Relaxed surfaces of Ta3N5 (Cmcm)

Miller indices refer to the conventional cell with roughly a = 3.9 Å, b = 10.2 Å, c = 10.3 Å. A slab's termination, or an adsorbate's site, needn't be the most stable one. Unless it was free, the lattice is the bulk crystal's, which may come from another functional.

A (110) slab (30 N and 18 Ta atoms), relaxed in r2SCAN:
48
Lattice="5.4834 0 0 0 10.296 0 0 0 24.3778" pbc="T T F"
N 1.365 5.92 7.446
N 1.365 9.524 7.446
N 2.043 2.574 7.792
Ta 2.197 7.722 7.993
Ta 2.722 0.632 8.185
Ta 2.722 4.516 8.185
N 3.761 6.403 8.344
N 3.761 9.041 8.344
N 4.664 1.212 8.646
N 4.664 3.936 8.646
Ta 5.427 5.752 8.934
Ta 5.427 9.692 8.934
Ta 0.537 2.574 9.208
N 1.049 7.722 9.497
N 1.706 0.73 9.744
N 1.706 4.418 9.744
N 5.287 5.911 11.031
N 5.287 9.534 11.031
N 0.483 2.574 11.298
Ta 0.863 7.722 11.526
Ta 1.45 0.607 11.772
Ta 1.45 4.541 11.772
N 2.287 6.371 12.058
N 2.287 9.073 12.058
N 3.209 1.223 12.32
N 3.209 3.925 12.32
Ta 4.047 5.755 12.606
Ta 4.047 9.689 12.606
Ta 4.634 2.574 12.851
N 5.014 7.722 13.08
N 0.209 0.762 13.346
N 0.209 4.386 13.346
N 3.79 5.879 14.634
N 3.79 9.566 14.634
N 4.447 2.574 14.881
Ta 4.96 7.722 15.17
Ta 0.07 0.604 15.444
Ta 0.07 4.544 15.444
N 0.833 6.36 15.732
N 0.833 9.084 15.732
N 1.736 1.255 16.034
N 1.736 3.893 16.034
Ta 2.775 5.78 16.193
Ta 2.775 9.664 16.193
Ta 3.3 2.574 16.384
N 3.453 7.722 16.586
N 4.131 0.772 16.932
N 4.131 4.376 16.932

A (023) slab (40 N and 24 Ta atoms), relaxed in r2SCAN:
64
Lattice="3.8727 0 0 1.9364 18.5169 0 0 0 26.0265" pbc="T T F"
N 3.873 3.03 7.479
N 1.936 8.984 7.942
N 3.872 6.427 8.056
N 1.936 0.608 8.26
N 1.936 12.839 8.306
Ta 1.936 7.113 8.388
Ta 3.872 1.417 8.477
Ta 3.873 4.383 8.799
Ta 1.937 10.694 8.766
Ta 3.873 13.34 8.894
N 3.873 11.117 9.102
N 1.936 4.868 9.246
N 3.873 15.316 9.215
Ta 3.872 17.341 9.317
N 1.936 17.796 9.621
N 3.872 2.543 10.034
N 1.935 7.37 10.325
N 1.936 10.541 10.824
N 3.872 13.156 10.837
N 3.873 5.005 11.175
Ta 1.936 5.51 11.213
Ta 3.873 11.095 11.245
N 3.872 17.22 11.323
Ta 3.873 14.997 11.484
Ta 1.936 17.672 11.753
Ta 3.872 3.053 11.936
Ta 1.936 8.496 11.882
N 1.937 15.415 11.86
N 3.873 9.133 12.037
N 3.874 1.016 12.256
N 1.936 3.601 12.426
N 1.937 6.769 12.868
N 3.872 11.629 13.158
N 3.873 14.797 13.601
N 1.935 17.382 13.771
N 1.936 9.265 13.989
Ta 3.873 9.902 14.144
Ta 1.937 15.345 14.09
N 3.872 2.983 14.166
Ta 3.873 0.726 14.273
Ta 1.936 3.401 14.543
N 1.937 1.178 14.703
Ta 1.936 7.303 14.781
Ta 3.873 12.888 14.814
N 1.936 13.393 14.851
N 1.937 5.242 15.189
N 3.873 7.857 15.203
N 3.874 11.028 15.701
N 1.937 15.855 15.993
N 3.873 0.602 16.406
Ta 1.937 1.057 16.709
N 1.936 3.082 16.812
N 3.873 13.53 16.781
N 1.936 7.281 16.924
Ta 1.937 5.058 17.133
Ta 1.936 14.015 17.228
Ta 3.873 7.704 17.261
Ta 1.937 16.981 17.55
Ta 3.873 11.285 17.638
N 3.873 5.559 17.72
N 3.873 17.79 17.766
N 1.937 11.971 17.97
N 3.873 9.414 18.085
N 1.936 15.368 18.548

A (021) slab (30 N and 18 Ta atoms), relaxed in r2SCAN:
48
Lattice="3.8727 0 0 1.9364 11.5034 0 0 0 28.9033" pbc="T T F"
N 1.936 8.473 7.608
N 3.873 0.706 8.263
Ta 1.936 10.158 8.509
N 1.936 3.121 8.839
Ta 1.936 1.214 8.879
Ta 1.936 7.267 9.067
N 3.873 10.413 9.053
N 3.873 7.024 9.561
N 1.936 8.908 10.198
Ta 1.936 3.496 10.684
N 1.936 1.403 10.812
Ta 3.873 9.156 10.806
N 1.936 5.703 10.87
N 3.873 3.861 11.255
Ta 3.873 5.93 11.468
N 3.873 10.512 12.085
N 3.873 7.863 12.304
Ta 1.936 0.962 12.77
N 1.936 3.035 13.015
N 3.873 1.195 13.411
Ta 3.873 3.446 13.485
N 3.873 5.461 13.478
Ta 3.873 9.216 13.74
N 1.936 9.384 14.289
N 3.873 11.271 14.615
Ta 1.936 11.439 15.163
N 3.873 3.691 15.426
Ta 3.873 5.705 15.418
N 3.873 7.956 15.492
N 1.936 6.117 15.888
Ta 1.936 8.189 16.133
N 3.873 1.289 16.599
N 1.936 10.143 16.818
Ta 3.873 3.222 17.435
N 3.873 5.291 17.649
N 1.936 3.448 18.033
N 1.936 7.749 18.091
Ta 1.936 11.499 18.097
Ta 1.936 5.656 18.219
N 1.936 0.244 18.706
N 3.873 2.127 19.342
Ta 1.936 1.885 19.837
N 1.936 10.242 19.85
Ta 1.936 7.937 20.025
N 1.936 6.03 20.064
Ta 3.873 10.497 20.394
N 3.873 8.446 20.64
N 1.936 0.679 21.295

A (061) slab (70 N and 42 Ta atoms), relaxed in r2SCAN:
112
Lattice="3.8727 0 0 1.9364 31.3113 0 0 0 29.5325" pbc="T T F"
N 1.936 27.795 7.686
N 1.936 20.196 8.635
Ta 1.936 26.209 8.73
N 1.936 17.244 9.138
N 3.873 25.832 9.094
Ta 1.936 29.129 9.051
N 1.936 31.154 9.43
Ta 1.936 21.853 9.469
N 3.873 29.199 9.65
N 3.873 22.309 9.714
N 1.936 24.189 9.928
Ta 1.936 18.914 10.06
Ta 1.936 0.134 10.173
N 1.936 27.43 10.294
N 1.936 9.98 10.396
Ta 1.936 15.952 10.478
Ta 3.873 24.222 10.572
N 1.936 1.952 10.724
N 1.936 7.055 10.886
N 3.873 15.632 10.871
Ta 3.873 27.483 10.943
N 3.873 19.053 10.975
Ta 1.936 11.642 11.227
N 1.936 21.024 11.239
N 3.873 12.074 11.484
N 1.936 13.927 11.593
Ta 1.936 8.714 11.824
Ta 3.873 21.109 11.842
N 1.936 17.307 11.89
N 3.873 25.783 11.973
N 3.873 31.017 12.075
Ta 1.936 5.747 12.202
Ta 3.873 14.032 12.231
N 3.873 23.087 12.336
Ta 3.873 17.418 12.478
Ta 1.936 1.739 12.596
N 3.873 5.413 12.605
N 3.873 28.376 12.574
N 3.873 8.872 12.744
N 1.936 10.831 13.01
N 3.873 1.892 13.251
N 1.936 3.741 13.411
N 1.936 7.096 13.63
Ta 3.873 10.908 13.604
N 3.873 15.641 13.582
N 3.873 20.84 13.719
Ta 3.873 26.647 13.752
Ta 3.873 30.041 13.811
Ta 3.873 3.844 14.006
N 3.873 12.952 14.042
Ta 3.873 7.232 14.228
N 3.873 18.203 14.205
Ta 3.873 22.819 14.271
N 1.936 26.646 14.326
N 1.936 30.075 14.502
N 1.936 0.617 14.694
N 1.936 23.059 14.839
N 3.873 24.912 15.031
N 3.873 28.341 15.207
Ta 3.873 0.857 15.261
N 3.873 5.473 15.328
Ta 3.873 16.444 15.304
N 3.873 10.724 15.49
Ta 3.873 19.832 15.527
Ta 1.936 24.947 15.722
N 3.873 2.836 15.814
Ta 1.936 28.341 15.78
Ta 3.873 12.768 15.929
N 1.936 16.58 15.902
N 3.873 8.035 15.95
N 1.936 19.935 16.121
N 3.873 21.784 16.281
N 1.936 12.845 16.523
N 3.873 14.804 16.789
N 3.873 18.263 16.927
Ta 1.936 21.937 16.937
N 1.936 26.611 16.959
Ta 3.873 6.258 17.055
N 3.873 0.589 17.196
Ta 3.873 9.644 17.301
Ta 1.936 17.929 17.331
N 1.936 23.97 17.458
N 1.936 6.369 17.643
N 1.936 29.204 17.56
Ta 3.873 2.567 17.69
Ta 1.936 14.962 17.708
N 1.936 9.749 17.939
N 3.873 11.602 18.048
N 1.936 2.652 18.294
Ta 1.936 12.034 18.306
N 3.873 4.623 18.558
N 1.936 16.621 18.646
Ta 1.936 27.505 18.59
N 3.873 8.044 18.662
N 1.936 21.724 18.808
Ta 1.936 30.765 18.96
Ta 1.936 7.724 19.055
N 1.936 13.696 19.137
N 3.873 27.557 19.238
Ta 1.936 23.542 19.36
Ta 1.936 4.762 19.472
N 3.873 30.798 19.604
N 3.873 1.367 19.819
N 1.936 25.788 19.883
Ta 1.936 1.823 20.063
N 3.873 23.833 20.102
N 1.936 6.432 20.394
N 1.936 29.155 20.438
Ta 3.873 25.858 20.482
Ta 3.873 28.778 20.803
N 1.936 3.48 20.897
N 3.873 27.192 21.846

A (010) slab (30 N and 18 Ta atoms), relaxed in r2SCAN:
48
Lattice="3.8727 0 0 0 10.296 0 0 0 29.3267" pbc="T T F"
N 0 6.225 7.453
N 0 9.219 7.453
Ta 0 0.412 8.565
Ta 0 4.736 8.565
Ta 0 7.722 8.64
N 1.936 0.78 8.913
N 1.936 4.368 8.913
N 0 2.574 9.363
N 1.936 7.722 9.567
Ta 1.936 2.574 10.024
N 0 5.853 10.177
N 0 9.591 10.177
Ta 1.936 5.849 10.766
Ta 1.936 9.595 10.766
N 1.936 1.188 11.596
N 1.936 3.96 11.596
N 1.936 6.399 12.599
N 1.936 9.045 12.599
Ta 1.936 0.627 13.441
Ta 1.936 4.521 13.441
N 0 0.759 14.061
N 0 4.389 14.061
Ta 1.936 7.722 14.174
N 1.936 2.574 14.489
N 0 7.722 14.838
Ta 0 2.574 15.152
N 1.936 5.907 15.266
N 1.936 9.537 15.266
Ta 0 5.775 15.886
Ta 0 9.669 15.886
N 0 1.251 16.728
N 0 3.897 16.728
N 0 6.336 17.731
N 0 9.108 17.731
Ta 0 0.701 18.561
Ta 0 4.447 18.561
N 1.936 0.705 19.15
N 1.936 4.443 19.15
Ta 0 7.722 19.303
N 0 2.574 19.76
N 1.936 7.722 19.964
N 0 5.928 20.414
N 0 9.516 20.414
Ta 1.936 2.574 20.687
Ta 1.936 5.56 20.762
Ta 1.936 9.884 20.762
N 1.936 1.077 21.874
N 1.936 4.071 21.874

A (031) slab (70 N and 42 Ta atoms), relaxed in r2SCAN:
112
Lattice="3.8727 0 0 0 32.5477 0 0 0 29.3621" pbc="T T F"
N 0 29.308 7.641
N 0 0.348 8.848
Ta 0 30.834 8.786
Ta 0 27.898 8.914
N 1.936 8.045 9.32
N 1.936 27.583 9.332
N 1.936 30.998 9.367
Ta 1.936 0.75 9.538
N 0 21.921 9.727
N 1.936 2.636 9.797
Ta 0 23.677 10.312
N 0 29.344 10.272
N 0 26.077 10.396
Ta 1.936 9.584 10.462
N 1.936 11.621 10.478
N 1.936 24.18 10.491
Ta 1.936 6.649 10.584
N 0 19.048 10.68
Ta 1.936 29.492 10.906
N 0 6.312 11.031
N 0 9.735 11.041
Ta 1.936 26.205 11.029
Ta 0 12.057 11.172
Ta 0 20.835 11.316
N 0 13.936 11.386
N 1.936 0.628 11.481
Ta 1.936 2.717 11.68
N 1.936 8.091 11.958
N 1.936 4.847 12.168
Ta 0 17.951 12.2
N 1.936 21.152 12.188
N 0 23.138 12.19
N 1.936 27.97 12.18
N 0 2.975 12.3
N 1.936 30.629 12.378
Ta 0 8.301 12.595
Ta 0 5.006 12.75
N 1.936 17.732 12.667
Ta 1.936 23.332 12.765
N 1.936 25.364 12.951
N 0 11.948 13.101
Ta 0 14.036 13.275
N 0 19.554 13.349
Ta 1.936 32.462 13.348
N 0 16.192 13.709
Ta 1.936 29.094 13.808
N 1.936 1.918 13.923
N 0 6.756 13.893
N 1.936 14.321 13.861
Ta 1.936 19.775 13.867
N 0 0.05 14.023
N 0 9.396 14.086
Ta 1.936 16.315 14.338
N 0 29.181 14.376
Ta 0 2.241 14.46
N 0 4.261 14.697
N 1.936 23.367 14.665
Ta 1.936 25.387 14.902
Ta 0 11.314 15.024
N 1.936 30.995 14.986
N 1.936 18.232 15.276
N 1.936 27.579 15.339
N 0 25.71 15.439
Ta 0 7.854 15.495
N 0 13.307 15.502
N 1.936 20.872 15.47
Ta 0 31.082 15.554
N 1.936 11.437 15.654
N 1.936 8.075 16.013
Ta 0 27.714 16.014
Ta 1.936 13.593 16.087
N 1.936 15.68 16.261
N 0 2.265 16.411
Ta 0 4.296 16.597
Ta 1.936 22.622 16.613
N 0 9.896 16.695
Ta 1.936 19.327 16.768
N 0 29.547 16.984
N 1.936 24.653 17.062
N 1.936 4.49 17.172
N 0 6.476 17.174
Ta 1.936 9.678 17.163
N 0 22.781 17.194
N 0 32.206 17.182
N 0 19.537 17.404
Ta 0 24.911 17.682
N 0 27 17.881
Ta 1.936 6.793 18.046
N 1.936 13.693 17.976
Ta 1.936 15.571 18.19
Ta 0 1.423 18.333
N 1.936 17.894 18.321
N 1.936 21.317 18.331
Ta 0 30.684 18.456
N 1.936 8.58 18.682
Ta 0 20.979 18.778
N 0 3.449 18.871
N 0 16.007 18.884
Ta 0 18.044 18.9
N 1.936 1.551 18.966
Ta 1.936 3.951 19.05
N 1.936 30.832 19.09
N 1.936 5.707 19.635
N 0 24.992 19.565
Ta 0 26.878 19.824
N 0 0.046 20.03
N 0 19.584 20.042
N 0 29.178 19.996
Ta 1.936 32.278 20.448
N 1.936 27.28 20.514
Ta 1.936 29.342 20.577
N 1.936 30.868 21.721

A (001) slab (20 N and 12 Ta atoms), relaxed in r2SCAN:
32
Lattice="3.8727 0 0 0 10.2603 0 0 0 25.196" pbc="T T F"
N 1.936 7.83 7.341
Ta 0 8.242 7.729
N 1.936 4.692 8.736
N 0 9.803 8.797
N 0 7.083 9.241
N 1.936 1.872 9.276
Ta 1.936 6.425 9.382
Ta 0 1.377 9.583
Ta 1.936 3.698 10.357
N 0 3.142 10.778
N 1.936 8.307 10.761
Ta 0 8.872 10.761
N 1.936 5.6 11.2
N 0 0.459 11.304
Ta 1.936 7.137 12.49
N 0 7.8 12.534
Ta 0 2.006 12.706
N 1.936 2.67 12.662
N 1.936 5.59 13.893
N 0 0.47 13.996
N 0 3.177 14.435
Ta 1.936 3.742 14.435
N 1.936 8.272 14.418
Ta 0 8.828 14.839
Ta 1.936 6.507 15.613
Ta 0 1.295 15.814
N 0 7.002 15.92
N 1.936 1.953 15.955
N 1.936 4.672 16.399
N 0 9.822 16.46
Ta 1.936 3.112 17.467
N 0 2.7 17.855

A (041) slab (50 N and 30 Ta atoms), relaxed in r2SCAN:
80
Lattice="3.8727 0 0 1.9364 21.2215 0 0 0 29.4901" pbc="T T F"
N 1.936 17.791 7.668
Ta 1.936 16.299 8.842
Ta 1.936 19.236 8.915
N 3.873 0.064 9.12
N 1.936 10.305 9.249
N 3.873 15.952 9.236
N 3.873 19.356 9.507
Ta 1.936 0.419 9.835
Ta 1.936 12.022 9.947
N 1.936 7.409 9.974
N 1.936 2.278 10.228
N 3.873 12.497 10.155
N 1.936 14.387 10.207
N 1.936 17.647 10.298
Ta 1.936 9.141 10.772
Ta 3.873 14.473 10.846
Ta 3.873 17.754 10.938
Ta 1.936 6.211 11.392
N 3.873 9.357 11.67
N 1.936 0.157 11.766
N 3.873 5.91 11.825
N 1.936 11.341 11.778
Ta 1.936 2.228 12.111
N 3.873 16.147 12.108
Ta 3.873 11.475 12.371
N 3.873 18.783 12.487
N 1.936 7.669 12.707
N 3.873 13.488 12.7
N 3.873 2.441 12.751
N 1.936 4.299 12.752
Ta 3.873 4.45 13.344
Ta 3.873 7.844 13.294
Ta 3.873 20.548 13.577
Ta 3.873 17.156 13.808
N 1.936 1.284 14.295
N 3.873 11.362 14.264
N 1.936 20.639 14.264
N 1.936 17.203 14.379
N 3.873 6.179 14.537
Ta 3.873 13.38 14.65
Ta 3.873 1.571 14.84
N 3.873 8.772 14.953
N 3.873 18.97 15.111
N 3.873 3.59 15.226
N 1.936 13.668 15.196
N 3.873 15.533 15.227
Ta 1.936 19.017 15.682
Ta 1.936 15.625 15.913
Ta 3.873 10.502 16.146
Ta 3.873 7.108 16.196
N 1.936 10.652 16.738
N 3.873 12.511 16.739
N 3.873 1.463 16.79
N 1.936 7.282 16.783
N 1.936 17.389 17.003
Ta 3.873 3.476 17.119
Ta 1.936 12.723 17.379
N 1.936 20.026 17.382
N 1.936 3.611 17.712
N 3.873 9.041 17.665
N 1.936 14.795 17.724
N 3.873 5.595 17.82
Ta 1.936 8.74 18.098
Ta 3.873 0.478 18.644
Ta 1.936 18.419 18.552
Ta 1.936 5.811 18.718
N 3.873 18.526 19.193
N 1.936 0.564 19.283
N 3.873 2.455 19.335
N 1.936 12.674 19.262
Ta 1.936 2.929 19.543
N 1.936 7.542 19.516
Ta 1.936 14.533 19.655
N 1.936 16.817 19.983
N 1.936 4.647 20.241
N 1.936 20.221 20.254
N 3.873 14.888 20.37
Ta 3.873 16.937 20.575
Ta 3.873 19.874 20.648
N 3.873 18.382 21.822

A (100) slab (60 N and 36 Ta atoms), relaxed in r2SCAN:
96
Lattice="10.2603 0 0 0 10.296 0 0 0 24.5818" pbc="T T F"
N 3.039 0.821 7.417
N 0.434 1.216 7.362
N 0.434 3.932 7.362
N 3.039 4.327 7.417
N 7.222 5.969 7.417
N 9.826 6.364 7.362
N 9.826 9.08 7.362
N 7.222 9.475 7.417
N 7.99 2.574 7.471
N 2.27 7.722 7.471
Ta 8.84 0.619 7.576
Ta 1.977 2.574 7.614
Ta 8.84 4.529 7.576
Ta 1.421 5.767 7.576
Ta 8.283 7.722 7.614
Ta 1.421 9.677 7.576
Ta 3.755 0.627 9.264
N 5.641 1.21 9.275
Ta 7.157 2.574 9.288
N 5.641 3.938 9.275
Ta 3.755 4.521 9.264
Ta 6.506 5.775 9.264
N 4.62 6.358 9.275
Ta 3.103 7.722 9.288
N 4.62 9.086 9.275
Ta 6.506 9.669 9.264
N 8.352 0.716 9.41
N 2.586 2.574 9.431
N 8.352 4.432 9.41
N 1.908 5.864 9.41
N 7.675 7.722 9.431
N 1.908 9.58 9.41
N 3.162 0.771 11.288
N 7.846 2.574 11.284
N 3.162 4.377 11.288
N 7.099 5.919 11.288
N 2.415 7.722 11.284
N 7.099 9.525 11.288
Ta 8.896 0.612 11.395
N 0.476 1.223 11.399
Ta 2.001 2.574 11.399
N 0.476 3.925 11.399
Ta 8.896 4.536 11.395
Ta 1.365 5.76 11.395
N 9.784 6.371 11.399
Ta 8.259 7.722 11.399
N 9.784 9.073 11.399
Ta 1.365 9.684 11.395
Ta 3.765 0.612 13.187
N 5.606 1.223 13.183
Ta 7.131 2.574 13.183
N 5.606 3.925 13.183
Ta 3.765 4.536 13.187
Ta 6.495 5.76 13.187
N 4.654 6.371 13.183
Ta 3.129 7.722 13.183
N 4.654 9.073 13.183
Ta 6.495 9.684 13.187
N 8.292 0.771 13.294
N 2.716 2.574 13.298
N 8.292 4.377 13.294
N 1.969 5.919 13.294
N 7.545 7.722 13.298
N 1.969 9.525 13.294
N 3.222 0.716 15.172
N 7.716 2.574 15.15
N 3.222 4.432 15.172
N 7.038 5.864 15.172
N 2.545 7.722 15.15
N 7.038 9.58 15.172
Ta 8.885 0.627 15.318
N 0.511 1.21 15.307
Ta 2.027 2.574 15.294
N 0.511 3.938 15.307
Ta 8.885 4.521 15.318
Ta 1.376 5.775 15.318
N 9.75 6.358 15.307
Ta 8.233 7.722 15.294
N 9.75 9.086 15.307
Ta 1.376 9.669 15.318
Ta 3.709 0.619 17.006
Ta 7.108 2.574 16.968
Ta 3.709 4.529 17.006
Ta 6.551 5.767 17.006
Ta 3.153 7.722 16.968
Ta 6.551 9.677 17.006
N 2.86 2.574 17.111
N 7.4 7.722 17.111
N 8.169 0.821 17.164
N 5.564 1.216 17.22
N 5.564 3.932 17.22
N 8.169 4.327 17.164
N 2.092 5.969 17.164
N 4.696 6.364 17.22
N 4.696 9.08 17.22
N 2.092 9.475 17.164

A (152) slab (60 N and 36 Ta atoms), relaxed in r2SCAN:
96
Lattice="10.957 0 0 -4.113 10.916 0 0 0 26.8811" pbc="T T F"
N 0.441 3.409 7.604
N 3.176 1.883 8.236
N 0 9 8.261
Ta 1.093 1.889 8.533
N -2.755 10.682 8.539
Ta -0.83 10.735 8.503
N 2.734 5.253 8.551
Ta 0.83 4.784 8.857
N 7.877 2.83 9.303
Ta 3.513 3.477 9.469
N 2.683 8.563 9.673
N -0.344 1.432 9.826
N 1.619 3.278 9.979
Ta 0.675 8.732 10.019
Ta 6.902 10.028 9.992
N -0.78 4.728 10.137
Ta 2.993 6.672 10.068
N 7.259 8.157 10.082
Ta 8.595 1.301 10.199
N 4.92 10.192 10.2
N -0.077 10.694 10.228
N 1.138 6.51 10.411
Ta 8.305 4.175 10.575
N 4.443 2.371 10.831
N 4.114 4.997 10.756
Ta 0.113 2.857 11.362
N -0.787 8.084 11.364
Ta 3.514 9.414 11.444
N 7.113 0.755 11.47
N 9.059 2.665 11.649
N -3.197 10.141 11.711
Ta 5.024 0.597 11.771
Ta -0.309 6.136 11.832
N 3.841 7.449 11.797
Ta -2.814 8.101 11.752
N 6.776 4.065 11.899
N 8.658 5.945 12.035
N 1.518 9.509 11.999
Ta 4.793 3.873 12.12
N 0.959 1.741 12.597
N 0.527 4.363 12.583
Ta 7.441 2.204 12.985
N 6.722 7.521 13.119
N 3.675 0.119 13.168
N 5.56 1.972 13.346
N 4.426 9.53 13.298
Ta 0.088 8.847 13.354
Ta -2.451 10.87 13.431
N 3.357 3.522 13.535
Ta 7.255 5.54 13.45
Ta 4.716 7.564 13.527
N 0.378 6.88 13.583
N 5.242 5.375 13.713
N -1.918 8.89 13.762
Ta 1.476 3.291 13.896
N 8.39 1.131 14.299
N 7.958 3.753 14.284
Ta 4.124 1.621 14.761
N -3.854 10.466 14.846
N 3.286 6.901 14.882
N 2.141 1.429 14.982
Ta 5.113 10.275 15.049
Ta 3.893 4.898 15.11
Ta 7.618 8.31 15.129
N 0.963 8.961 15.084
N -0.142 2.83 15.232
N 8.001 6.269 15.17
N 1.804 4.739 15.411
Ta 1.29 6.997 15.437
Ta 8.804 2.638 15.52
N 5.591 8.326 15.517
N 4.474 3.124 16.05
N 4.803 0.498 16.125
Ta 0.612 1.32 16.306
N 3.666 9.9 16.471
N 9.697 0.767 16.744
Ta 0.322 4.193 16.682
N 4.881 5.717 16.654
N -0.116 6.218 16.681
N -2.456 8.254 16.799
Ta 1.811 9.739 16.813
N 7.298 2.216 16.902
Ta -2.098 6.382 16.889
Ta 4.129 7.679 16.862
N 9.261 4.062 17.055
N 2.121 7.848 17.208
Ta 5.404 2.018 17.412
N 1.04 2.665 17.578
Ta 8.087 0.71 18.024
N 6.183 0.242 18.33
Ta 7.824 3.606 18.348
N 7.559 5.728 18.342
Ta 5.634 5.675 18.378
N 5.741 3.611 18.645
N 4.804 7.41 18.62
N 8.476 2.085 19.277
